Relaxed structures: P63/mmc Ru(10-10) on P6222 CrSi2(10-10)

7 cells of Ru(10-10) on 3 of CrSi2(10-10), with [0001] along [1-210]; the film is strained by +2.2% and +0.2% in the plane and −0.5% along its normal. The learned potential PET-MAD placed the film on the substrate, for up to three pairs of terminations. DFT then relaxed up to 6 Å on each side of the interface, with the rest of the substrate held and the rest of the film rigid, and the same atoms of each slab alone.

The interface (Cr54Ru70Si108), relaxed in r2SCAN+rVV10:
232
Lattice="4.3608 0 0 0 18.9303 0 0 0 48" pbc="T T F"
Cr 1.11 0.028 7.235
Cr 1.11 6.338 7.235
Cr 1.11 12.648 7.235
Si 2.146 2.088 7.643
Si 2.146 8.398 7.643
Si 2.146 14.708 7.643
Si 0.892 4.188 8.142
Si 0.892 10.498 8.142
Si 0.892 16.808 8.142
Si 3.314 0.008 8.182
Si 3.314 6.318 8.182
Si 3.314 12.628 8.182
Cr 4.338 2.137 8.997
Cr 4.338 8.447 8.997
Cr 4.338 14.758 8.997
Si 1.125 6.266 9.54
Si 1.125 12.576 9.54
Si 1.125 18.887 9.54
Si 3.241 4.228 9.615
Si 3.241 10.538 9.615
Si 3.241 16.848 9.615
Si 2.171 2.101 10.155
Si 2.171 8.411 10.155
Si 2.171 14.722 10.155
Cr 3.277 -0.002 10.87
Cr 1.088 4.21 10.889
Cr 3.277 6.309 10.87
Cr 1.088 10.52 10.889
Cr 3.277 12.619 10.87
Cr 1.088 16.83 10.889
Si 4.356 2.105 11.465
Si 4.356 8.415 11.465
Si 4.356 14.725 11.465
Si 1.084 0.006 12.089
Si 3.279 4.206 12.111
Si 1.084 6.316 12.089
Si 3.279 10.516 12.111
Si 1.084 12.626 12.089
Si 3.279 16.826 12.111
Cr 2.18 2.103 12.739
Cr 2.18 8.414 12.739
Cr 2.18 14.724 12.739
Si 3.274 0 13.367
Si 1.087 4.207 13.367
Si 3.274 6.31 13.367
Si 1.087 10.517 13.367
Si 3.274 12.62 13.367
Si 1.087 16.827 13.367
Si 0 2.103 13.994
Si 0 8.414 13.994
Si 0 14.724 13.994
Cr 1.09 0 14.627
Cr 3.271 4.207 14.627
Cr 1.09 6.31 14.627
Cr 3.271 10.517 14.627
Cr 1.09 12.62 14.627
Cr 3.271 16.827 14.627
Si 2.18 2.103 15.261
Si 2.18 8.414 15.261
Si 2.18 14.724 15.261
Si 3.267 0 15.888
Si 1.093 4.207 15.888
Si 3.267 6.31 15.888
Si 1.093 10.517 15.888
Si 3.267 12.62 15.888
Si 1.093 16.827 15.888
Cr 0 2.103 16.516
Cr 0 8.414 16.516
Cr 0 14.724 16.516
Si 1.093 0 17.143
Si 3.267 4.207 17.143
Si 1.093 6.31 17.143
Si 3.267 10.517 17.143
Si 1.093 12.62 17.143
Si 3.267 16.827 17.143
Si 2.18 2.103 17.771
Si 2.18 8.414 17.771
Si 2.18 14.724 17.771
Cr 3.271 0 18.404
Cr 1.09 4.207 18.404
Cr 3.271 6.31 18.404
Cr 1.09 10.517 18.404
Cr 3.271 12.62 18.404
Cr 1.09 16.827 18.404
Si 0 2.103 19.037
Si 0 8.414 19.037
Si 0 14.724 19.037
Si 1.087 0 19.665
Si 3.274 4.207 19.665
Si 1.087 6.31 19.665
Si 3.274 10.517 19.665
Si 1.087 12.62 19.665
Si 3.274 16.827 19.665
Cr 2.18 2.103 20.292
Cr 2.18 8.414 20.292
Cr 2.18 14.724 20.292
Si 3.274 0 20.92
Si 1.087 4.207 20.92
Si 3.274 6.31 20.92
Si 1.087 10.517 20.92
Si 3.274 12.62 20.92
Si 1.087 16.827 20.92
Si 0 2.103 21.547
Si 0 8.414 21.547
Si 0 14.724 21.547
Cr 1.09 0 22.181
Cr 3.271 4.207 22.181
Cr 1.09 6.31 22.181
Cr 3.271 10.517 22.181
Cr 1.09 12.62 22.181
Cr 3.271 16.827 22.181
Si 2.18 2.103 22.814
Si 2.18 8.414 22.814
Si 2.18 14.724 22.814
Si 3.267 0 23.441
Si 1.093 4.207 23.441
Si 3.267 6.31 23.441
Si 1.093 10.517 23.441
Si 3.267 12.62 23.441
Si 1.093 16.827 23.441
Cr 0.004 2.125 24.042
Cr 0 8.43 24.049
Cr 0.001 14.729 24.08
Si 1.105 0.025 24.647
Si 3.272 4.181 24.708
Si 1.096 6.317 24.663
Si 3.262 10.505 24.723
Si 1.092 12.629 24.727
Si 3.277 16.816 24.717
Si 2.18 2.104 25.334
Si 2.173 8.395 25.338
Si 2.176 14.738 25.373
Cr 3.295 0.02 25.84
Cr 3.28 6.3 25.849
Cr 1.099 4.186 25.956
Cr 1.081 10.482 25.987
Cr 3.256 12.63 25.983
Cr 1.121 16.855 25.962
Si 4.332 2.116 26.746
Si 4.341 8.317 26.719
Si 4.34 14.805 26.716
Si 1.156 0.032 27.09
Si 1.159 6.242 27.131
Si 3.261 10.511 27.233
Si 3.267 4.426 27.289
Si 1.04 12.62 27.256
Si 3.316 17.081 27.292
Cr 2.202 2.056 27.847
Cr 2.152 8.264 27.934
Cr 2.186 14.76 27.901
Si 1.066 10.375 28.51
Si 1.003 3.987 28.554
Si 3.188 12.617 28.588
Si 1.107 16.819 28.618
Si 2.488 0.118 29.215
Si 2.581 6.327 29.301
Si 4.187 8.34 29.269
Si 4.166 14.647 29.276
Si 3.932 1.947 29.471
Cr 3.167 4.11 29.608
Cr 3.269 10.495 29.615
Cr 3.303 16.863 29.633
Ru 1.014 12.537 29.74
Ru 1.475 1.946 30.759
Ru 1.151 4.654 30.943
Ru 1.21 7.4 30.89
Ru 1.311 15.448 30.871
Ru 1.248 18.011 30.929
Ru 1.161 10.091 31
Ru 3.52 0.527 31.608
Ru 3.437 13.952 31.649
Ru 3.396 5.991 31.654
Ru 3.359 8.733 31.68
Ru 3.376 11.508 31.717
Ru 3.536 3.253 31.786
Ru 3.477 16.758 31.879
Ru 1.307 0.567 33.156
Ru 1.302 3.265 33.234
Ru 1.243 5.989 33.198
Ru 1.222 8.697 33.217
Ru 1.265 14.072 33.203
Ru 1.214 11.422 33.258
Ru 1.274 16.779 33.293
Ru 3.474 1.881 33.991
Ru 3.421 4.637 33.972
Ru 3.412 7.342 33.977
Ru 3.412 10.044 33.97
Ru 3.423 12.773 34.035
Ru 3.436 15.396 34.011
Ru 3.446 18.17 33.999
Ru 1.263 1.91 35.539
Ru 1.258 4.629 35.531
Ru 1.246 7.33 35.55
Ru 1.247 10.042 35.513
Ru 1.256 15.414 35.527
Ru 1.266 18.157 35.544
Ru 1.252 12.744 35.572
Ru 3.439 0.568 36.294
Ru 3.439 3.272 36.294
Ru 3.439 5.977 36.294
Ru 3.439 8.681 36.294
Ru 3.439 11.386 36.294
Ru 3.439 14.09 36.294
Ru 3.439 16.794 36.294
Ru 1.258 0.566 37.88
Ru 1.258 3.27 37.88
Ru 1.258 5.974 37.88
Ru 1.258 8.679 37.88
Ru 1.258 11.383 37.88
Ru 1.258 14.088 37.88
Ru 1.258 16.792 37.88
Ru 3.442 1.917 38.642
Ru 3.442 4.622 38.642
Ru 3.442 7.326 38.642
Ru 3.442 10.03 38.642
Ru 3.442 12.735 38.642
Ru 3.442 15.439 38.642
Ru 3.442 18.143 38.642
Ru 1.26 1.917 40.16
Ru 1.26 4.622 40.16
Ru 1.26 7.326 40.16
Ru 1.26 10.03 40.16
Ru 1.26 12.735 40.16
Ru 1.26 15.439 40.16
Ru 1.26 18.143 40.16
Ru 3.435 0.565 40.799
Ru 3.435 3.269 40.799
Ru 3.435 5.974 40.799
Ru 3.435 8.678 40.799
Ru 3.435 11.382 40.799
Ru 3.435 14.087 40.799
Ru 3.435 16.791 40.799

The strained slab of P63/mmc Ru(10-10) alone (Ru70), relaxed in r2SCAN+rVV10:
70
Lattice="4.3608 0 0 0 18.9303 0 0 0 23.04" pbc="T T F"
Ru 1.289 1.903 6.629
Ru 1.289 4.607 6.629
Ru 1.289 7.312 6.629
Ru 1.289 10.016 6.629
Ru 1.289 12.72 6.629
Ru 1.289 15.425 6.629
Ru 1.289 18.129 6.629
Ru 3.471 0.551 7.289
Ru 3.471 3.256 7.289
Ru 3.471 5.96 7.289
Ru 3.471 8.664 7.289
Ru 3.471 11.369 7.289
Ru 3.471 14.073 7.289
Ru 3.471 16.777 7.289
Ru 1.29 0.551 8.824
Ru 1.29 3.255 8.824
Ru 1.29 5.96 8.824
Ru 1.29 8.664 8.824
Ru 1.29 11.368 8.824
Ru 1.29 14.073 8.824
Ru 1.29 16.777 8.824
Ru 3.47 1.903 9.568
Ru 3.47 4.608 9.568
Ru 3.47 7.312 9.568
Ru 3.47 10.016 9.568
Ru 3.47 12.721 9.568
Ru 3.47 15.425 9.568
Ru 3.47 18.129 9.568
Ru 1.29 1.903 11.154
Ru 1.29 4.607 11.154
Ru 1.29 7.312 11.154
Ru 1.29 10.016 11.154
Ru 1.29 12.72 11.154
Ru 1.29 15.425 11.154
Ru 1.29 18.129 11.154
Ru 3.47 0.552 11.888
Ru 3.47 3.256 11.888
Ru 3.47 5.96 11.888
Ru 3.47 8.665 11.888
Ru 3.47 11.369 11.888
Ru 3.47 14.073 11.888
Ru 3.47 16.778 11.888
Ru 1.289 0.549 13.474
Ru 1.289 3.254 13.474
Ru 1.289 5.958 13.474
Ru 1.289 8.662 13.474
Ru 1.289 11.367 13.474
Ru 1.289 14.071 13.474
Ru 1.289 16.775 13.474
Ru 3.473 1.901 14.236
Ru 3.473 4.605 14.236
Ru 3.473 7.31 14.236
Ru 3.473 10.014 14.236
Ru 3.473 12.718 14.236
Ru 3.473 15.423 14.236
Ru 3.473 18.127 14.236
Ru 1.29 1.901 15.754
Ru 1.29 4.605 15.754
Ru 1.29 7.309 15.754
Ru 1.29 10.014 15.754
Ru 1.29 12.718 15.754
Ru 1.29 15.422 15.754
Ru 1.29 18.127 15.754
Ru 3.466 0.548 16.394
Ru 3.466 3.253 16.394
Ru 3.466 5.957 16.394
Ru 3.466 8.661 16.394
Ru 3.466 11.366 16.394
Ru 3.466 14.07 16.394
Ru 3.466 16.774 16.394
